Relaxed structures from a DFT study of the midpoint of the slip by 1/6[11-2] on (111) in a random fcc Cu0.75Ni0.25 alloy

They can include metastable forms and reference structures, such as a clean host or a free molecule. Learned potentials proposed many of the starting structures, and made any amorphous part.

The alloy (54 Cu and 18 Ni atoms), relaxed in r2SCAN with the slip held at 50% of its length:
72
Lattice="7.5169 -4.3399 0 0 8.6797 0 0.6264 0.3617 12.3288" pbc="T T T"
Cu 4.999 -1.448 1.027
Cu 7.536 -1.434 1.036
Cu 1.267 0.72 1.04
Cu 3.756 0.711 1.036
Cu 6.27 0.724 1.023
Cu 4.997 2.889 1.047
Cu 7.519 2.883 1.026
Cu 6.257 5.073 1.048
Ni 2.5 7.201 1.045
Ni 2.509 2.9 1.052
Ni 1.265 5.067 1.056
Cu 3.738 5.063 1.051
Cu 7.501 -2.892 3.089
Cu 3.756 -0.74 3.081
Cu 6.244 -0.729 3.094
Cu 5.001 1.448 3.106
Cu 7.53 1.442 3.084
Cu 2.51 1.467 3.086
Cu 1.264 3.63 3.074
Ni 3.751 3.629 3.089
Cu 6.248 3.62 3.082
Ni 2.515 5.783 3.076
Ni 4.985 5.766 3.083
Cu 1.263 7.942 3.082
Cu 6.253 -2.161 5.134
Cu 2.522 0.013 5.135
Cu 1.248 2.179 5.14
Ni 3.756 2.174 5.121
Cu 6.268 2.155 5.137
Cu 2.508 4.347 5.115
Cu 5.003 4.334 5.121
Cu 7.528 4.324 5.127
Ni 1.274 6.504 5.106
Cu 3.761 6.521 5.119
Ni 5.001 0.027 5.153
Cu 7.504 0.005 5.152
Cu 5.025 -1.42 7.182
Ni 7.513 -1.426 7.201
Cu 1.257 0.728 7.178
Ni 3.775 0.733 7.151
Ni 6.253 0.696 7.178
Cu 2.504 2.889 7.167
Cu 5.008 2.88 7.167
Cu 7.517 2.871 7.163
Cu 1.25 5.063 7.176
Cu 3.759 5.072 7.186
Cu 6.271 5.075 7.179
Cu 2.511 7.239 7.174
Cu 7.527 -2.869 9.219
Cu 3.772 -0.726 9.228
Ni 6.286 -0.716 9.215
Cu 2.517 1.447 9.21
Cu 5.027 1.432 9.209
Cu 7.514 1.431 9.223
Ni 1.255 3.621 9.205
Cu 3.746 3.622 9.228
Cu 6.268 3.616 9.23
Ni 2.494 5.774 9.224
Cu 5.003 5.803 9.238
Cu 1.255 7.938 9.226
Ni 4.382 -1.794 11.339
Cu 6.876 -1.794 11.31
Cu 3.146 0.345 11.333
Cu 0.615 0.356 11.32
Ni 5.646 0.354 11.301
Cu 1.883 2.535 11.313
Cu 4.392 2.518 11.328
Ni 6.875 2.524 11.317
Cu 0.624 4.71 11.309
Cu 3.123 4.703 11.334
Cu 5.63 4.704 11.331
Cu 1.884 6.863 11.333

The alloy (54 Cu and 18 Ni atoms), relaxed in r2SCAN with the slip held at 50% of its length:
72
Lattice="7.5169 -4.3399 0 0 8.6798 0 -0.6264 0.3617 12.3279" pbc="T T T"
Cu 1.896 -1.094 1.168
Ni 4.396 -1.093 1.176
Cu 6.874 -1.07 1.159
Cu 0.623 1.076 1.169
Cu 3.153 1.078 1.179
Cu 5.642 1.086 1.198
Ni 6.89 3.249 1.19
Cu 1.87 3.27 1.175
Cu 4.388 3.255 1.175
Cu 0.623 5.434 1.162
Ni 3.146 5.433 1.173
Cu 5.631 5.411 1.161
Cu 4.386 -2.523 3.204
Cu 6.884 -2.519 3.216
Cu 3.158 -0.353 3.221
Ni 5.625 -0.34 3.219
Cu 1.887 1.814 3.219
Ni 4.397 1.805 3.242
Ni 6.865 1.81 3.228
Cu 0.592 3.999 3.229
Cu 3.131 3.979 3.212
Cu 5.637 3.954 3.225
Cu 1.871 6.143 3.209
Cu 0.62 8.305 3.21
Ni 4.402 0.372 5.246
Ni 6.864 0.377 5.245
Cu 5.638 -1.777 5.252
Cu 1.889 0.354 5.261
Cu 0.63 2.546 5.282
Cu 3.15 2.526 5.266
Ni 5.625 2.517 5.265
Cu 1.868 4.697 5.281
Cu 4.387 4.698 5.27
Cu 6.886 4.697 5.266
Cu 0.596 6.854 5.256
Cu 3.13 6.869 5.273
Cu 4.38 -1.082 7.306
Cu 6.906 -1.076 7.312
Cu 0.632 1.082 7.318
Cu 3.139 1.101 7.302
Cu 5.638 1.095 7.289
Cu 6.875 3.248 7.318
Ni 1.898 3.268 7.33
Ni 4.371 3.266 7.298
Cu 0.631 5.408 7.315
Ni 3.135 5.402 7.307
Cu 5.622 5.423 7.31
Cu 1.877 7.584 7.32
Cu 1.871 1.814 9.35
Cu 3.128 3.978 9.346
Cu 1.875 6.146 9.349
Cu 6.896 -2.536 9.356
Cu 3.132 -0.355 9.372
Cu 5.65 -0.35 9.365
Cu 4.406 1.806 9.351
Ni 6.913 1.8 9.358
Ni 0.621 3.99 9.36
Cu 5.64 3.963 9.36
Cu 4.377 6.14 9.356
Ni 0.616 8.302 9.353
Cu 3.142 -1.808 11.422
Cu 5.629 -1.802 11.402
Cu 1.882 0.363 11.396
Ni 4.398 0.351 11.433
Ni 6.889 0.367 11.368
Cu 3.152 2.524 11.397
Cu 5.647 2.516 11.413
Cu 0.62 2.551 11.395
Cu 1.883 4.703 11.403
Ni 4.385 4.693 11.399
Cu 6.879 4.694 11.404
Cu 0.624 6.867 11.39

The alloy (54 Cu and 18 Ni atoms), relaxed in r2SCAN with the slip held at 50% of its length:
72
Lattice="7.5169 -4.3399 0 0 8.6798 0 0 -0.7233 12.3288" pbc="T T T"
Cu 6.254 -3.612 1.081
Cu 2.516 -1.462 1.108
Ni 5.013 -1.455 1.126
Cu 7.504 -1.437 1.102
Cu 1.252 0.715 1.097
Cu 3.778 0.71 1.113
Cu 6.268 0.716 1.121
Cu 2.507 2.902 1.108
Cu 5.022 2.907 1.096
Cu 1.245 5.068 1.097
Ni 3.77 5.069 1.075
Ni 0.004 7.235 1.107
Cu 7.506 -3.613 3.191
Cu 3.779 -1.434 3.21
Ni 6.256 -1.413 3.202
Cu 2.51 0.732 3.206
Ni 5.026 0.709 3.226
Ni 7.495 0.725 3.225
Cu 1.221 2.914 3.216
Cu 3.759 2.886 3.201
Cu 6.262 2.858 3.206
Cu 2.501 5.067 3.184
Cu 5.01 5.078 3.174
Cu 1.246 7.225 3.194
Cu 6.265 -2.861 5.228
Cu 2.516 -0.731 5.25
Ni 5.029 -0.715 5.235
Ni 7.49 -0.706 5.231
Cu 5.013 3.614 5.249
Cu 7.512 3.611 5.246
Cu 1.226 5.77 5.244
Cu 3.777 1.441 5.253
Ni 6.25 1.433 5.256
Cu 1.255 1.46 5.267
Cu 2.494 3.614 5.264
Cu 3.757 5.782 5.256
Cu 5.007 -2.168 7.289
Cu 1.257 -0.004 7.303
Cu 3.766 0.016 7.287
Cu 6.265 0.01 7.277
Cu 0.014 2.179 7.295
Ni 2.525 2.183 7.313
Ni 4.997 2.183 7.282
Cu 7.502 2.163 7.302
Cu 1.258 4.323 7.302
Ni 3.761 4.315 7.291
Cu 6.248 4.339 7.288
Cu 2.504 6.499 7.306
Cu 0.004 0.719 9.341
Cu 2.496 0.729 9.333
Cu 5.031 0.722 9.337
Ni 1.245 2.904 9.344
Cu 3.755 2.891 9.331
Cu 6.267 2.879 9.339
Ni 0.023 5.056 9.346
Cu 2.501 5.061 9.334
Cu 5.007 5.054 9.341
Ni 1.242 7.215 9.34
Cu 3.759 -1.439 9.359
Cu 6.278 -1.434 9.352
Cu 6.255 -2.881 11.39
Cu 2.507 -0.723 11.38
Ni 5.029 -0.735 11.414
Cu 3.774 1.435 11.386
Cu 6.272 1.429 11.39
Cu 1.246 1.467 11.376
Ni 0.002 3.624 11.358
Cu 2.511 3.616 11.381
Ni 5.004 3.611 11.383
Cu 7.507 3.606 11.384
Cu 1.246 5.785 11.38
Cu 3.776 5.786 11.402

The alloy (54 Cu and 18 Ni atoms), relaxed in r2SCAN with the slip held at 50% of its length:
72
Lattice="7.5169 -4.3399 0 0 8.6798 0 0.6264 0.3617 12.3287" pbc="T T T"
Ni 5.015 -1.446 1.097
Cu 7.502 -1.436 1.078
Cu 1.247 0.713 1.082
Cu 3.777 0.717 1.09
Cu 6.27 0.726 1.097
Cu 2.507 2.902 1.088
Cu 5.018 2.9 1.085
Ni 7.522 2.882 1.104
Cu 1.247 5.07 1.08
Ni 3.774 5.071 1.072
Cu 6.251 5.055 1.074
Cu 2.518 7.223 1.089
Cu 7.506 -2.882 3.125
Cu 3.782 -0.713 3.136
Ni 6.256 -0.694 3.12
Ni 5.026 1.446 3.146
Cu 2.513 1.451 3.135
Cu 1.225 3.627 3.144
Cu 3.764 3.62 3.124
Cu 6.271 3.602 3.137
Cu 2.489 5.771 3.127
Cu 5.009 5.801 3.115
Cu 1.239 7.94 3.124
Ni 7.488 1.444 3.157
Cu 4.392 -1.81 5.244
Cu 6.893 -1.782 5.216
Cu 0.623 0.354 5.23
Cu 3.15 0.36 5.229
Ni 5.662 0.372 5.193
Cu 4.391 2.528 5.233
Ni 6.864 2.511 5.239
Ni 0.604 4.719 5.226
Cu 5.636 4.695 5.235
Cu 1.848 6.857 5.23
Cu 1.881 2.547 5.253
Cu 3.122 4.7 5.25
Cu 6.875 -3.258 7.274
Cu 3.131 -1.095 7.289
Cu 5.636 -1.08 7.271
Cu 1.886 1.08 7.287
Cu 4.395 1.102 7.266
Cu 6.889 1.093 7.262
Cu 0.642 3.261 7.285
Ni 3.151 3.271 7.298
Ni 5.62 3.268 7.269
Cu 1.884 5.409 7.286
Ni 4.39 5.402 7.28
Cu 0.607 7.586 7.284
Cu 5.633 -2.539 9.324
Ni 1.868 -0.381 9.323
Cu 4.385 -0.354 9.339
Cu 6.904 -0.351 9.336
Cu 0.632 1.802 9.326
Cu 3.123 1.815 9.315
Cu 5.657 1.806 9.32
Ni 1.873 3.991 9.333
Cu 4.38 3.977 9.318
Cu 6.893 3.963 9.324
Ni 0.65 6.141 9.33
Cu 3.127 6.147 9.32
Ni 0.626 4.707 11.34
Cu 4.402 -1.809 11.388
Cu 6.882 -1.8 11.376
Cu 0.616 0.35 11.371
Cu 3.134 0.362 11.361
Ni 5.657 0.351 11.394
Cu 4.401 2.52 11.367
Cu 6.898 2.517 11.375
Cu 1.874 2.55 11.361
Cu 3.139 4.703 11.371
Ni 5.631 4.697 11.369
Cu 1.87 6.871 11.367

The alloy (54 Cu and 18 Ni atoms), relaxed in r2SCAN with the slip held at 50% of its length:
72
Lattice="7.5169 -4.3399 0 0 8.6798 0 -0.6264 0.3617 12.3286" pbc="T T T"
Ni 5.014 -1.447 1.08
Cu 1.247 0.715 1.069
Cu 3.775 0.716 1.071
Cu 6.268 0.723 1.078
Cu -0.016 2.905 1.07
Cu 2.506 2.904 1.076
Cu 5.018 2.898 1.071
Cu 1.249 5.07 1.063
Ni 3.776 5.069 1.057
Cu 6.254 5.056 1.061
Ni 0.007 7.224 1.087
Cu 2.518 7.223 1.071
Cu 5.011 -2.883 3.098
Cu 3.78 -0.713 3.119
Ni 6.25 -0.696 3.113
Ni 5.022 1.443 3.126
Cu -0.005 1.459 3.119
Cu 2.512 1.451 3.121
Cu 1.223 3.633 3.133
Cu 3.76 3.619 3.109
Cu 6.265 3.597 3.116
Ni -0.027 5.783 3.115
Cu 2.499 5.777 3.109
Cu 1.245 7.942 3.109
Cu 6.253 -2.135 5.145
Ni 5.028 0.014 5.137
Ni 6.264 2.153 5.13
Ni -0.021 4.352 5.142
Cu 2.514 -0.006 5.164
Cu 1.248 2.188 5.196
Cu 3.787 2.161 5.161
Cu 2.497 4.332 5.194
Cu 5.014 4.333 5.17
Cu 1.225 6.492 5.151
Cu 3.748 6.51 5.173
Cu -0.007 8.679 5.165
Cu 5.643 1.095 7.236
Cu 4.388 -1.081 7.251
Cu 6.912 -1.081 7.252
Cu 0.633 1.075 7.28
Cu 3.133 1.107 7.26
Cu 6.874 3.242 7.259
Ni 1.891 3.272 7.298
Ni 4.351 3.272 7.266
Cu 0.634 5.408 7.26
Ni 3.141 5.404 7.269
Cu 5.626 5.423 7.258
Cu 1.879 7.582 7.268
Cu 6.896 -2.535 9.31
Cu 3.132 -0.358 9.322
Cu 5.652 -0.351 9.314
Cu 1.871 1.814 9.309
Cu 4.406 1.805 9.305
Ni 6.911 1.803 9.312
Ni 0.618 3.991 9.315
Cu 3.129 3.978 9.31
Cu 5.643 3.964 9.308
Cu 1.872 6.146 9.302
Cu 4.382 6.139 9.311
Ni 0.615 8.299 9.31
Cu 1.88 0.361 11.345
Ni 6.89 0.368 11.321
Cu 0.62 2.552 11.349
Cu 0.617 6.87 11.35
Cu 3.149 -1.811 11.37
Cu 5.631 -1.799 11.361
Ni 4.403 0.349 11.374
Cu 3.148 2.521 11.355
Cu 5.645 2.517 11.359
Cu 1.885 4.703 11.354
Ni 4.38 4.696 11.357
Cu 6.88 4.692 11.355

The alloy (54 Cu and 18 Ni atoms), relaxed in r2SCAN with the slip held at 50% of its length:
72
Lattice="7.5169 -4.3399 0 0 8.6798 0 0 -0.7233 12.3286" pbc="T T T"
Cu 6.253 -3.627 1.046
Cu 1.25 5.072 1.045
Ni 3.774 5.07 1.041
Cu 2.519 -1.454 1.055
Ni 5.014 -1.449 1.066
Cu 7.501 -1.436 1.051
Cu 1.248 0.715 1.05
Cu 3.776 0.716 1.058
Cu 6.268 0.723 1.067
Cu 2.505 2.904 1.055
Cu 5.017 2.897 1.056
Ni 0.007 7.225 1.073
Cu 5.011 -2.885 3.084
Cu 7.51 -2.882 3.1
Cu 1.246 -0.736 3.093
Cu 3.782 -0.713 3.107
Ni 6.251 -0.698 3.096
Ni 5.025 1.442 3.12
Ni 7.491 1.446 3.104
Cu 2.513 1.452 3.101
Cu 1.22 3.636 3.111
Cu 3.759 3.619 3.089
Cu 6.265 3.593 3.106
Cu 2.497 5.78 3.094
Cu 7.511 -4.345 5.148
Cu 6.263 -2.135 5.13
Cu 2.514 -0.01 5.146
Ni 5.028 0.012 5.128
Ni 7.49 0.015 5.126
Cu 3.778 2.167 5.143
Ni 6.253 2.157 5.139
Cu 1.223 6.491 5.137
Cu 3.756 -2.173 5.158
Cu 1.257 2.185 5.163
Cu 2.496 4.332 5.166
Cu 5.013 4.336 5.151
Cu 6.247 -3.611 7.187
Cu 2.502 -1.464 7.211
Cu 5.004 -1.443 7.192
Cu 1.257 0.732 7.195
Cu 3.768 0.744 7.179
Cu 6.265 0.732 7.172
Cu 0.012 2.905 7.196
Ni 2.525 2.894 7.217
Ni 5.005 2.905 7.178
Cu 7.504 2.885 7.196
Cu 1.256 5.047 7.196
Ni 3.762 5.033 7.191
Cu 3.76 -1.448 9.313
Cu 6.279 -1.442 9.307
Cu 0.008 0.717 9.292
Cu 2.5 0.732 9.283
Cu 5.029 0.713 9.295
Ni 1.247 2.916 9.291
Cu 3.759 2.899 9.285
Cu 6.263 2.88 9.292
Ni 0.012 5.06 9.297
Cu 2.499 5.067 9.279
Cu 5.009 5.052 9.293
Ni 1.243 7.212 9.296
Cu 6.257 -2.888 11.347
Cu 2.507 -0.721 11.329
Cu 3.775 1.437 11.336
Cu 6.271 1.432 11.347
Cu 1.247 1.469 11.327
Ni 0 3.622 11.31
Cu 2.512 3.619 11.334
Ni 5.005 3.609 11.342
Cu 7.507 3.606 11.338
Cu 1.243 5.786 11.334
Ni 5.029 -0.736 11.364
Cu 3.775 5.783 11.356

The alloy (54 Cu and 18 Ni atoms), relaxed in r2SCAN with the slip held at 50% of its length:
72
Lattice="7.5169 -4.3399 0 0 8.6798 0 0.6264 0.3617 12.3285" pbc="T T T"
Cu 7.5 -1.435 1.035
Cu 1.247 0.715 1.035
Cu 3.775 0.717 1.046
Cu 2.504 2.904 1.037
Cu 5.019 2.897 1.044
Cu 1.248 5.07 1.025
Ni 3.776 5.072 1.028
Cu 6.254 5.053 1.033
Cu 2.518 7.224 1.039
Ni 5.014 -1.447 1.053
Cu 6.27 0.723 1.051
Ni 7.525 2.885 1.059
Cu 7.511 -2.882 3.084
Cu 3.782 -0.712 3.092
Ni 6.251 -0.7 3.084
Ni 5.025 1.441 3.106
Ni 7.49 1.445 3.087
Cu 2.512 1.454 3.085
Cu 1.22 3.636 3.093
Cu 3.759 3.619 3.073
Cu 6.265 3.592 3.093
Cu 2.496 5.781 3.075
Cu 5.011 5.795 3.069
Cu 1.246 7.945 3.077
Cu 6.265 -2.138 5.119
Cu 2.514 -0.007 5.129
Ni 5.029 0.01 5.115
Ni 7.49 0.015 5.111
Cu 1.257 2.185 5.149
Cu 3.778 2.164 5.128
Ni 6.253 2.155 5.13
Cu 2.496 4.335 5.145
Cu 5.013 4.337 5.137
Cu 7.512 4.337 5.134
Cu 1.221 6.492 5.118
Cu 3.756 6.507 5.14
Cu 5.007 -1.445 7.173
Cu 7.534 -1.437 7.182
Cu 1.257 0.723 7.183
Cu 3.766 0.74 7.167
Cu 6.265 0.732 7.159
Ni 2.529 2.906 7.187
Ni 4.999 2.902 7.16
Cu 7.502 2.886 7.182
Cu 1.256 5.047 7.177
Ni 3.76 5.041 7.173
Cu 6.247 5.062 7.181
Cu 2.5 7.221 7.181
Cu 7.519 -2.896 9.232
Cu 3.748 -0.726 9.227
Cu 6.286 -0.707 9.242
Cu 5.035 1.445 9.222
Ni 7.538 1.442 9.229
Cu 2.497 1.451 9.211
Ni 1.26 3.627 9.219
Cu 3.759 3.612 9.207
Cu 6.27 3.606 9.228
Cu 2.488 5.779 9.217
Cu 5.002 5.779 9.23
Ni 1.241 7.944 9.215
Cu 4.407 -1.804 11.34
Cu 6.886 -1.804 11.334
Cu 0.615 0.344 11.321
Cu 3.141 0.367 11.318
Cu 1.87 2.546 11.309
Cu 4.402 2.527 11.322
Cu 6.897 2.518 11.326
Ni 0.615 4.694 11.278
Cu 3.143 4.708 11.321
Ni 5.632 4.699 11.33
Cu 1.865 6.868 11.315
Ni 5.658 0.356 11.35
